Relaxed structures from a DFT study of these cases:
- Hf on In's site with added H near the interface of amorphous HfO2 on amorphous In3GaZn2O8
- Hf on In's site near the interface of amorphous HfO2 on amorphous In3GaZn2O8

They can include metastable forms and reference structures, such as a clean host or a free molecule. Learned potentials proposed many of the starting structures, and made any amorphous part.

A periodic cell (Ga10HHf41In29O160Zn20, charge +2), relaxed in r2SCAN:
261
Lattice="11 0 0 0 11 0 0 0 26.6804" pbc="T T T"
O 4.342 5.746 0.339
In 1.715 9.25 0.262
O 5.058 0.022 0.513
Ga 0.827 4.094 0.746
O 3.464 8.262 0.728
In 9.618 1.846 0.943
O 10.499 5.405 0.918
Zn 5.047 1.891 1.056
O 0.394 7.793 1.138
O 6.99 5.312 1.426
Zn 6.891 7.397 1.423
O 7.395 9.661 1.479
O 8.839 7.35 1.589
In 9.59 9.399 1.785
In 1.863 0.964 1.937
O 0.565 2.623 1.916
In 4.852 9.507 1.943
O 0.673 10.228 1.891
O 1.93 5.063 1.987
In 3.643 6.516 2.119
Zn 7.197 0.446 2.223
In 8.866 5.277 2.334
O 3.542 2.182 2.373
Zn 5.885 4.131 2.42
Ga 0.716 6.459 2.414
O 9.211 0.416 2.461
O 6.382 2.284 2.502
O 9.12 3.214 2.755
O 5.375 7.616 2.768
O 3.108 10.425 2.905
Zn 2.998 3.804 3.275
O 2.096 7.345 3.312
O 4.582 5.019 3.477
O 5.758 10.727 3.521
O 10.491 5.914 3.675
In 1.511 9.264 3.665
Zn 4.229 0.893 3.756
Zn 7.716 2.461 3.93
O 10.238 9.094 3.893
In 10.961 3.404 3.97
O 0.628 1.294 4.26
O 7.88 5.631 4.254
In 9.909 0.13 4.489
In 5.772 6.567 4.653
In 9.223 7.383 4.667
O 1.831 3.926 4.782
O 7.977 0.717 4.898
O 7.265 8.095 4.903
In 6.619 9.957 5.267
O 3.419 1.402 5.393
O 7.035 3.124 5.656
O 9.772 3.641 5.656
O 3.83 6.898 5.653
O 1.821 9.327 5.729
Ga 8.089 4.66 5.862
In 1.477 1.184 6.191
In 2.595 5.251 6.177
O 4.707 9.741 6.341
O 6.311 5.529 6.395
Ga 3.312 8.462 6.447
O 10.623 0.029 6.523
O 9.901 7.894 6.573
Ga 4.19 0.503 6.772
Zn 5.482 3.631 6.814
In 7.63 1.443 6.888
Zn 0.294 9.169 6.943
O 7.492 10.363 7.13
O 5.548 1.593 7.322
O 0.984 5.503 7.428
O 3.799 4.211 7.484
O 8.804 5.269 7.499
In 10.561 3.947 7.664
O 2.712 0.319 7.855
O 0.817 2.229 7.933
Ga 9.193 6.99 7.96
O 9.027 2.306 8.111
H 4.918 9.867 8.094
Zn 6.334 6.061 8.209
O 2.839 8.064 8.199
In 10.312 0.58 8.551
O 6.294 4.088 8.838
O 7.576 7.506 8.782
Zn 1.501 6.675 8.888
O 0.493 9.692 8.872
In 7.157 9.641 9.011
O 5.031 10.172 9.023
Zn 5.411 1.24 9.282
Zn 2.131 1.865 9.33
O 10.488 7.023 9.334
In 4.285 4.375 9.535
In 2.605 9.747 9.462
O 7.226 1.083 9.704
In 7.988 3.339 9.748
O 9.077 10.041 9.697
O 10.029 4.214 9.812
O 4.002 2.329 9.866
O 5.191 6.491 9.866
O 2.652 5.586 10.168
Ga 10.416 8.8 10.204
O 10.404 1.149 10.526
O 2.334 0.361 10.728
O 1.722 7.954 10.743
Ga 9.782 5.866 10.788
In 6.999 7.077 11.006
Hf 3.69 7.151 11.129
O 6.747 9.166 11.088
O 1.648 2.873 11.156
O 7.974 5.251 11.174
In 8.482 0.539 11.268
O 9.144 7.638 11.312
O 3.89 9.115 11.312
In 10.588 2.975 11.591
O 8.463 2.663 11.749
Zn 0.761 0.331 11.818
In 3.587 1.844 11.907
Ga 5.348 10.052 11.85
O 4.071 4.048 12.025
O 10.84 9.578 11.966
In 2.015 4.697 12.061
O 10.884 5.22 12.163
O 5.49 0.857 12.254
O 5.339 6.79 12.515
In 1.291 8.256 12.791
Zn 8.011 4.183 12.901
O 2.712 6.557 12.979
O 10.827 1.435 13.142
In 9.123 8.755 13.097
O 8.103 10.65 13.077
Ga 4.944 5.089 13.249
O 2.642 0.958 13.553
O 5.26 9.801 13.743
O 6.362 4.104 13.802
O 1.23 3.88 13.921
O 10.69 7.451 13.855
O 7.727 7.589 14.015
Zn 5.887 7.946 14.085
Hf 6.388 0.445 14.324
O 9.201 4.491 14.393
Hf 10.946 5.514 14.364
Zn 3.375 10.359 14.379
O 2.317 8.706 14.554
Zn 9.806 0.663 14.71
Hf 1.195 1.984 14.687
O 4.289 5.306 14.98
O 5.189 1.922 15.113
O 8.095 0.455 15.433
Hf 3.141 7.007 15.393
O 0.508 10.874 15.359
Zn 8.277 6.707 15.598
O 10.461 2.382 15.665
O 4.906 7.963 15.727
Hf 5.795 3.911 15.794
O 1.473 5.906 15.758
O 2.456 2.335 16.228
O 9.984 5.921 16.218
O 5.851 10.76 16.196
O 3.114 10.674 16.303
O 7.461 2.811 16.38
Hf 9.261 3.819 16.437
O 6.896 5.481 16.389
Hf 1.347 9.726 16.747
Hf 4.319 1.19 16.881
O 7.658 7.97 17.04
O 2.46 7.827 17.224
O 4.608 3.418 17.346
Hf 5.827 8.944 17.255
Hf 7.796 0.939 17.369
O 10.79 8.276 17.38
O 0.153 4.119 17.566
Hf 0.635 6.389 17.624
O 9.493 10.707 17.679
Hf 2.041 3.321 17.907
O 9.246 2.118 18.231
O 8.64 4.675 18.188
O 5.939 1.291 18.322
Hf 7.086 6.026 18.364
Hf 9.051 8.823 18.359
O 5.323 7.412 18.469
O 4.499 9.934 18.541
O 7.233 10.05 18.542
O 1.286 10.685 18.494
O 3.359 1.873 18.684
O 2.185 5.204 18.686
O 0.897 2.161 19.123
Hf 10.486 0.593 19.255
O 5.984 4.815 19.335
Hf 10.066 3.716 19.435
Hf 5.232 3.01 19.462
O 10.694 5.904 19.48
O 8.348 7.21 19.496
Hf 3.649 8.187 19.463
O 1.539 7.763 19.764
O 10.024 9.505 20.008
Hf 2.499 0.705 20.133
Hf 5.905 10.738 20.066
O 6.831 2.436 20.499
Hf 1.543 5.809 20.633
O 4.516 1.065 20.747
O 9.817 1.981 20.699
O 8.704 4.532 20.707
O 3.649 6.566 20.657
O 2.724 9.752 20.778
O 5.076 9.055 20.927
O 0.626 0.215 21.02
O 0.482 4.027 21.033
O 4.288 3.706 21.147
Hf 9.302 6.368 21.152
Hf 0.709 9.096 21.216
O 7.334 10.675 21.404
O 2.29 1.96 21.737
O 0.113 7.003 21.869
Hf 7.504 3.49 21.988
Hf 0.3 2.175 22.099
O 8.034 7.627 22.095
Hf 4.405 5.507 22.241
O 6.42 5.207 22.387
O 2.26 5.654 22.531
Hf 3.9 9.157 22.637
Hf 4.151 2.175 22.672
Hf 8.211 9.537 22.68
O 1.964 8.578 22.844
O 10.226 9.411 22.807
O 4.19 0.059 23.128
O 8.87 5.379 23.071
O 6.197 2.375 23.247
O 8.913 2.623 23.27
O 4.802 7.381 23.281
O 4.033 4.068 23.635
O 0.594 0.695 23.726
O 0.444 3.28 23.82
Hf 7.265 6.593 23.805
Hf 1.352 6.87 23.833
O 7.274 8.653 24.273
O 8.616 10.93 24.263
Hf 9.723 4.224 24.549
O 3.215 1.86 24.576
Hf 7.524 1.714 24.678
Hf 10.509 10.264 24.701
O 6.132 0.199 24.921
O 10.934 5.919 24.914
O 3.749 9.211 24.866
O 5.758 5.805 25.001
O 2.803 6.306 25.055
O 0.578 8.509 25.247
Hf 4.124 0.137 25.269
Hf 1.17 1.914 25.268
O 8.047 3.514 25.489
O 8.41 6.259 25.491
Hf 3.854 4.32 25.608
Hf 4.486 7.383 25.598
Hf 7.275 9.899 26.076
O 10.839 0.587 26.206
O 10.598 3.141 26.198
O 9.283 9.159 26.223
O 5.305 3.16 26.34
O 2.169 3.513 26.301
Zn 6.767 4.697 26.298
Hf 10.03 7.122 26.358
O 2.373 0.31 26.502
O 7.913 0.973 26.65
O 6.031 8.302 26.564

A periodic cell (Ga10HHf41In29O160Zn20, charge +2), relaxed in r2SCAN:
261
Lattice="11 0 0 0 11 0 0 0 26.6804" pbc="T T T"
O 4.326 5.755 0.342
In 1.709 9.256 0.263
O 5.046 0.03 0.526
O 3.456 8.268 0.736
Ga 0.822 4.095 0.751
O 10.495 5.406 0.929
In 9.614 1.846 0.951
Zn 5.02 1.892 1.08
O 0.389 7.796 1.142
O 6.982 5.317 1.425
Zn 6.885 7.401 1.423
O 7.394 9.657 1.477
O 8.834 7.348 1.607
In 9.58 9.402 1.791
O 0.55 2.627 1.92
In 4.844 9.509 1.95
O 0.66 10.233 1.892
In 1.854 0.968 1.951
O 1.916 5.054 2.013
In 3.63 6.519 2.124
Zn 7.182 0.451 2.2
In 8.851 5.267 2.338
O 3.529 2.175 2.412
Zn 5.876 4.123 2.402
Ga 0.701 6.46 2.417
O 9.193 0.42 2.478
O 6.374 2.28 2.522
O 9.098 3.206 2.775
O 5.368 7.616 2.772
O 3.099 10.425 2.915
Zn 2.988 3.808 3.3
O 2.081 7.348 3.316
O 4.575 5.012 3.465
O 5.763 10.723 3.523
O 10.48 5.906 3.683
In 1.496 9.268 3.662
Zn 4.224 0.876 3.789
O 10.228 9.097 3.901
Zn 7.693 2.432 3.968
In 10.946 3.416 3.967
O 0.627 1.298 4.24
O 7.854 5.621 4.259
In 9.902 0.139 4.496
In 5.767 6.549 4.643
In 9.21 7.379 4.664
O 1.828 3.875 4.831
O 7.255 8.081 4.93
O 7.975 0.7 4.966
In 6.606 9.948 5.279
O 3.463 1.354 5.457
O 9.747 3.669 5.644
O 3.817 6.856 5.627
O 7.005 3.098 5.703
O 1.83 9.344 5.724
Ga 8.046 4.65 5.868
In 1.501 1.238 6.155
In 2.594 5.228 6.216
O 4.699 9.717 6.317
O 6.257 5.502 6.399
Ga 3.33 8.441 6.387
O 10.659 0.054 6.513
O 9.89 7.918 6.565
Ga 4.218 0.428 6.85
Zn 5.447 3.605 6.869
Zn 0.292 9.179 6.92
In 7.584 1.427 6.965
O 7.384 10.352 7.193
O 5.515 1.576 7.426
O 8.775 5.307 7.487
O 0.984 5.52 7.453
In 10.531 3.989 7.637
O 3.744 4.15 7.56
O 2.718 0.414 7.94
O 0.821 2.29 7.882
Ga 9.17 7.03 7.956
O 9.044 2.328 8.09
O 2.825 8.044 8.123
Zn 6.342 6.088 8.198
In 10.304 0.602 8.524
O 7.551 7.523 8.786
O 6.293 4.144 8.857
Zn 1.509 6.697 8.915
O 0.473 9.724 8.864
In 6.968 9.616 9.045
Zn 2.21 2.184 9.181
O 10.482 7.057 9.321
In 2.622 9.762 9.286
Zn 5.373 1.216 9.396
In 4.327 4.433 9.591
O 8.988 10.06 9.645
O 4.925 10.287 9.649
O 7.238 1.231 9.699
In 7.99 3.36 9.754
O 10.041 4.228 9.793
O 3.981 2.372 9.935
O 5.178 6.562 9.886
O 2.659 5.596 10.211
Ga 10.338 8.838 10.169
O 10.432 1.135 10.506
O 1.827 8.017 10.67
Ga 9.794 5.875 10.778
O 2.434 0.069 10.996
In 7.009 7.058 11.043
O 1.671 2.802 11.114
In 8.463 0.553 11.228
O 7.99 5.24 11.172
Hf 3.695 7.195 11.189
O 6.776 9.126 11.173
O 9.146 7.635 11.301
H 2.881 10.348 11.53
In 10.6 2.979 11.574
Ga 5.306 10.124 11.651
Zn 0.695 0.333 11.83
O 8.499 2.669 11.757
O 3.777 9.093 11.852
O 10.854 9.549 11.925
In 3.655 1.928 11.999
O 4.084 4.077 12.058
In 2.016 4.674 12.052
O 10.899 5.205 12.142
O 5.528 0.902 12.242
O 5.366 6.777 12.543
In 1.337 8.275 12.775
Zn 8.029 4.178 12.912
O 2.693 6.543 12.971
O 10.857 1.468 13.136
In 9.137 8.761 13.086
O 8.207 10.701 13.071
Ga 4.965 5.111 13.291
O 2.693 0.969 13.579
O 5.362 9.881 13.749
O 6.373 4.09 13.801
O 10.722 7.447 13.816
O 1.254 3.875 13.905
O 7.747 7.59 14
Zn 5.914 8.033 14.034
Hf 6.426 0.478 14.302
O 9.222 4.509 14.389
Hf 10.975 5.522 14.363
Zn 3.47 10.32 14.358
O 2.305 8.712 14.592
Zn 9.808 0.682 14.674
Hf 1.222 1.97 14.705
O 4.303 5.315 15.011
O 5.188 1.932 15.11
O 0.526 10.902 15.345
O 8.126 0.425 15.435
Hf 3.165 7.028 15.426
Zn 8.285 6.708 15.586
O 10.476 2.398 15.652
O 4.931 8.002 15.696
Hf 5.812 3.902 15.8
O 1.49 5.917 15.766
O 2.471 2.355 16.238
O 10.001 5.927 16.215
O 5.899 10.807 16.228
O 3.141 10.684 16.281
O 7.48 2.796 16.362
Hf 9.272 3.823 16.434
O 6.924 5.472 16.384
Hf 1.375 9.739 16.719
Hf 4.345 1.193 16.885
O 7.672 7.972 17.031
Hf 5.845 8.961 17.241
O 2.505 7.835 17.251
Hf 7.804 0.921 17.359
O 4.64 3.415 17.357
O 10.818 8.281 17.367
O 0.162 4.122 17.571
Hf 0.641 6.389 17.628
O 9.507 10.702 17.676
Hf 2.049 3.324 17.919
O 9.259 2.114 18.227
O 8.646 4.671 18.189
O 5.958 1.296 18.345
Hf 9.071 8.82 18.347
Hf 7.093 6.032 18.359
O 5.334 7.419 18.45
O 4.511 9.94 18.536
O 7.25 10.044 18.547
O 1.305 10.691 18.476
O 3.373 1.879 18.69
O 2.193 5.209 18.689
O 0.909 2.16 19.128
Hf 10.5 0.592 19.247
O 5.994 4.825 19.34
Hf 10.066 3.71 19.435
Hf 3.653 8.186 19.443
Hf 5.248 3.015 19.47
O 10.697 5.904 19.482
O 8.357 7.21 19.492
O 1.538 7.761 19.762
O 10.036 9.502 20.002
Hf 2.513 0.703 20.129
Hf 5.915 10.738 20.064
O 6.84 2.451 20.519
Hf 1.546 5.811 20.633
O 9.829 1.976 20.699
O 8.714 4.531 20.714
O 3.653 6.574 20.655
O 4.526 1.063 20.754
O 2.732 9.747 20.77
O 5.085 9.056 20.925
O 0.639 0.211 21.015
O 0.491 4.025 21.032
Hf 9.304 6.37 21.149
O 4.29 3.709 21.151
Hf 0.716 9.096 21.211
O 7.343 10.682 21.408
O 2.298 1.956 21.738
O 0.113 7.002 21.873
Hf 7.51 3.502 22.004
Hf 0.311 2.174 22.095
O 8.036 7.626 22.098
Hf 4.403 5.51 22.239
O 6.417 5.214 22.393
O 2.263 5.658 22.532
Hf 3.906 9.158 22.629
Hf 4.156 2.175 22.674
Hf 8.214 9.537 22.679
O 1.968 8.579 22.843
O 10.228 9.415 22.806
O 4.191 0.059 23.134
O 8.863 5.375 23.079
O 6.199 2.379 23.261
O 8.915 2.62 23.279
O 4.804 7.385 23.286
O 4.034 4.07 23.639
O 0.599 0.694 23.729
O 0.445 3.279 23.821
Hf 7.26 6.596 23.809
Hf 1.348 6.874 23.831
O 7.274 8.655 24.274
O 8.615 10.926 24.27
O 3.216 1.863 24.582
Hf 9.725 4.221 24.551
Hf 7.527 1.712 24.682
Hf 10.511 10.265 24.7
O 6.13 0.201 24.932
O 10.93 5.922 24.918
O 3.742 9.214 24.871
O 5.753 5.806 25.008
O 2.798 6.308 25.055
O 0.577 8.511 25.249
Hf 4.121 0.138 25.275
Hf 1.169 1.915 25.272
O 8.046 3.513 25.495
O 8.404 6.264 25.499
Hf 3.85 4.324 25.611
Hf 4.478 7.387 25.6
Hf 7.277 9.893 26.074
O 10.834 0.59 26.207
O 10.595 3.143 26.203
O 9.283 9.157 26.229
O 2.166 3.517 26.309
Zn 6.766 4.698 26.297
O 5.292 3.174 26.377
Hf 10.026 7.123 26.362
O 2.368 0.317 26.51
O 6.026 8.305 26.564
O 7.911 0.971 26.661

A periodic cell (Ga10HHf41In29O160Zn20, charge +2), relaxed in r2SCAN:
261
Lattice="11 0 0 0 11 0 0 0 26.6804" pbc="T T T"
O 4.352 5.755 0.339
In 1.727 9.253 0.253
O 5.049 0.037 0.531
O 3.475 8.273 0.741
Ga 0.847 4.087 0.752
O 10.523 5.404 0.93
In 9.642 1.843 0.953
Zn 5.038 1.902 1.081
O 0.416 7.795 1.143
O 7.01 5.329 1.426
Zn 6.913 7.413 1.423
O 7.416 9.653 1.472
O 8.864 7.352 1.609
In 9.604 9.405 1.79
O 0.586 2.617 1.928
O 0.69 10.233 1.893
In 1.892 0.96 1.956
O 1.951 5.056 1.994
In 4.86 9.521 1.956
In 3.659 6.524 2.118
Zn 7.206 0.465 2.158
In 8.883 5.268 2.337
O 3.561 2.17 2.429
Zn 5.904 4.14 2.408
Ga 0.733 6.452 2.41
O 9.222 0.419 2.479
O 6.419 2.304 2.489
O 9.141 3.209 2.78
O 5.39 7.627 2.771
O 3.118 10.417 2.959
Zn 3.02 3.814 3.292
O 2.111 7.334 3.329
O 4.603 5.027 3.471
O 5.794 10.756 3.501
O 10.512 5.915 3.68
In 1.505 9.251 3.662
Zn 4.239 0.875 3.828
Zn 7.718 2.436 3.947
O 10.264 9.108 3.906
In 10.982 3.409 3.981
O 0.671 1.306 4.29
O 7.896 5.627 4.253
In 9.944 0.152 4.502
In 5.812 6.564 4.632
In 9.246 7.382 4.656
O 1.85 3.944 4.802
O 7.297 8.103 4.894
O 8.018 0.723 4.955
In 6.671 9.977 5.243
O 3.494 1.38 5.49
O 7.045 3.112 5.679
O 9.802 3.69 5.666
O 3.868 6.906 5.651
O 1.821 9.275 5.751
Ga 8.095 4.655 5.863
In 1.539 1.194 6.223
In 2.584 5.293 6.183
Ga 3.402 8.531 6.301
O 4.764 9.767 6.255
O 6.313 5.519 6.375
O 10.669 0.036 6.538
O 9.894 7.907 6.571
Zn 5.467 3.624 6.809
Ga 4.263 0.448 6.889
In 7.619 1.45 6.955
Zn 0.281 9.174 6.962
O 7.425 10.376 7.169
O 5.551 1.624 7.422
O 3.81 4.277 7.479
O 8.787 5.293 7.506
O 1.005 5.55 7.484
In 10.566 3.97 7.674
O 2.733 0.258 7.886
O 0.854 2.252 7.944
Ga 9.145 7.029 7.953
O 9.069 2.342 8.094
Zn 6.379 6.054 8.188
O 3.105 8.082 8.177
H 3.907 7.608 8.481
In 10.325 0.594 8.551
O 7.527 7.543 8.774
O 6.287 4.163 8.878
O 0.549 9.665 8.887
In 7.001 9.679 9.034
Zn 1.369 6.564 9.079
O 10.419 7.049 9.337
Zn 5.406 1.319 9.411
Zn 2.11 1.91 9.386
In 4.271 4.42 9.527
In 2.689 9.81 9.532
O 9.028 10.064 9.635
O 4.986 10.383 9.572
O 7.271 1.237 9.695
In 7.997 3.375 9.751
O 10.031 4.255 9.822
O 5.086 6.637 9.792
O 3.96 2.414 9.899
O 2.641 5.563 10.231
Ga 10.367 8.84 10.186
O 10.41 1.165 10.521
O 1.718 7.9 10.684
O 2.329 0.412 10.771
Ga 9.749 5.896 10.82
In 6.978 7.108 10.997
In 8.479 0.572 11.245
O 1.623 2.899 11.194
O 7.943 5.282 11.176
Hf 3.668 7.131 11.227
O 6.754 9.163 11.152
O 9.128 7.67 11.316
O 3.746 9.076 11.516
In 10.576 2.999 11.61
Ga 5.247 10.159 11.574
Zn 0.755 0.357 11.845
O 8.474 2.702 11.764
O 10.85 9.59 11.935
In 3.582 1.893 11.954
O 4.054 4.078 12.085
In 2.001 4.69 12.143
O 5.486 0.916 12.227
O 10.87 5.253 12.18
O 5.345 6.764 12.516
In 1.292 8.289 12.778
Zn 8.007 4.203 12.915
O 2.672 6.569 13.04
O 10.808 1.454 13.146
In 9.11 8.787 13.096
O 8.152 10.707 13.07
Ga 4.962 5.092 13.298
O 2.614 0.978 13.571
O 5.236 9.865 13.654
O 6.368 4.091 13.824
O 10.682 7.492 13.851
O 1.181 3.894 13.966
O 7.708 7.626 14.013
Zn 5.876 8.058 14.006
Hf 6.354 0.449 14.272
Zn 3.392 10.357 14.347
O 9.181 4.541 14.408
Hf 10.931 5.56 14.389
O 2.285 8.726 14.576
Zn 9.75 0.675 14.676
Hf 1.157 1.973 14.717
O 4.285 5.316 15.012
O 5.172 1.929 15.11
O 8.055 0.432 15.429
Hf 3.143 7.03 15.408
O 0.472 10.898 15.358
Zn 8.248 6.714 15.581
O 10.406 2.383 15.665
O 4.913 7.991 15.678
Hf 5.789 3.901 15.813
O 1.462 5.941 15.776
O 2.437 2.346 16.235
O 9.97 5.945 16.239
O 5.816 10.757 16.173
O 3.09 10.689 16.281
O 7.454 2.808 16.39
Hf 9.242 3.84 16.443
O 6.908 5.467 16.394
Hf 1.335 9.74 16.724
Hf 4.31 1.181 16.871
O 7.65 7.965 17.04
O 2.487 7.845 17.25
Hf 5.821 8.949 17.229
Hf 7.79 0.934 17.357
O 4.596 3.417 17.358
O 10.795 8.283 17.381
O 0.146 4.12 17.566
Hf 0.63 6.398 17.642
O 9.489 10.702 17.676
Hf 2.036 3.322 17.916
O 9.237 2.108 18.245
O 8.631 4.668 18.206
O 5.933 1.285 18.317
Hf 7.077 6.029 18.365
O 5.308 7.404 18.439
Hf 9.046 8.821 18.35
O 4.492 9.93 18.528
O 7.226 10.046 18.527
O 1.28 10.688 18.484
O 3.352 1.866 18.684
O 2.18 5.206 18.693
O 0.889 2.16 19.128
Hf 10.48 0.588 19.252
O 5.979 4.812 19.338
Hf 10.061 3.704 19.438
Hf 3.63 8.176 19.425
Hf 5.23 3.002 19.46
O 10.686 5.894 19.491
O 8.344 7.206 19.496
O 1.519 7.749 19.752
O 10.017 9.499 20.007
Hf 2.497 0.694 20.125
Hf 5.901 10.726 20.055
O 6.827 2.433 20.505
Hf 1.54 5.802 20.638
O 4.515 1.056 20.743
O 9.817 1.973 20.71
O 8.711 4.522 20.724
O 3.641 6.574 20.656
O 2.72 9.737 20.762
O 5.075 9.049 20.914
O 0.627 0.206 21.018
O 0.488 4.018 21.038
O 4.285 3.7 21.147
Hf 9.301 6.363 21.149
Hf 0.706 9.089 21.208
O 7.334 10.667 21.395
O 2.295 1.947 21.737
O 0.113 6.996 21.876
Hf 7.503 3.48 21.992
Hf 0.308 2.168 22.097
O 8.034 7.623 22.096
Hf 4.408 5.502 22.23
O 6.423 5.202 22.389
O 2.266 5.648 22.535
Hf 3.904 9.149 22.619
Hf 4.155 2.165 22.668
Hf 8.214 9.535 22.674
O 1.966 8.574 22.838
O 10.228 9.41 22.805
O 4.204 0.047 23.128
O 8.876 5.379 23.085
O 6.2 2.366 23.261
O 8.911 2.618 23.283
O 4.803 7.38 23.282
O 4.042 4.064 23.635
O 0.605 0.688 23.729
O 0.446 3.271 23.824
Hf 7.274 6.588 23.807
Hf 1.359 6.868 23.832
O 7.283 8.649 24.272
O 8.618 10.924 24.271
O 3.221 1.849 24.572
Hf 9.731 4.218 24.552
Hf 7.529 1.714 24.689
Hf 10.517 10.259 24.697
O 6.14 0.195 24.939
O 10.944 5.915 24.92
O 3.743 9.21 24.872
O 5.766 5.804 25.002
O 2.81 6.306 25.061
O 0.587 8.506 25.247
Hf 4.133 0.132 25.272
Hf 1.179 1.908 25.27
O 8.058 3.511 25.505
O 8.419 6.266 25.504
Hf 3.866 4.325 25.606
Hf 4.494 7.387 25.596
Hf 7.295 9.885 26.067
O 10.846 0.582 26.205
O 10.613 3.14 26.209
O 9.3 9.153 26.226
O 2.186 3.507 26.303
Zn 6.778 4.703 26.302
O 5.308 3.168 26.361
Hf 10.045 7.12 26.363
O 2.384 0.316 26.514
O 6.04 8.304 26.561
O 7.926 0.967 26.669
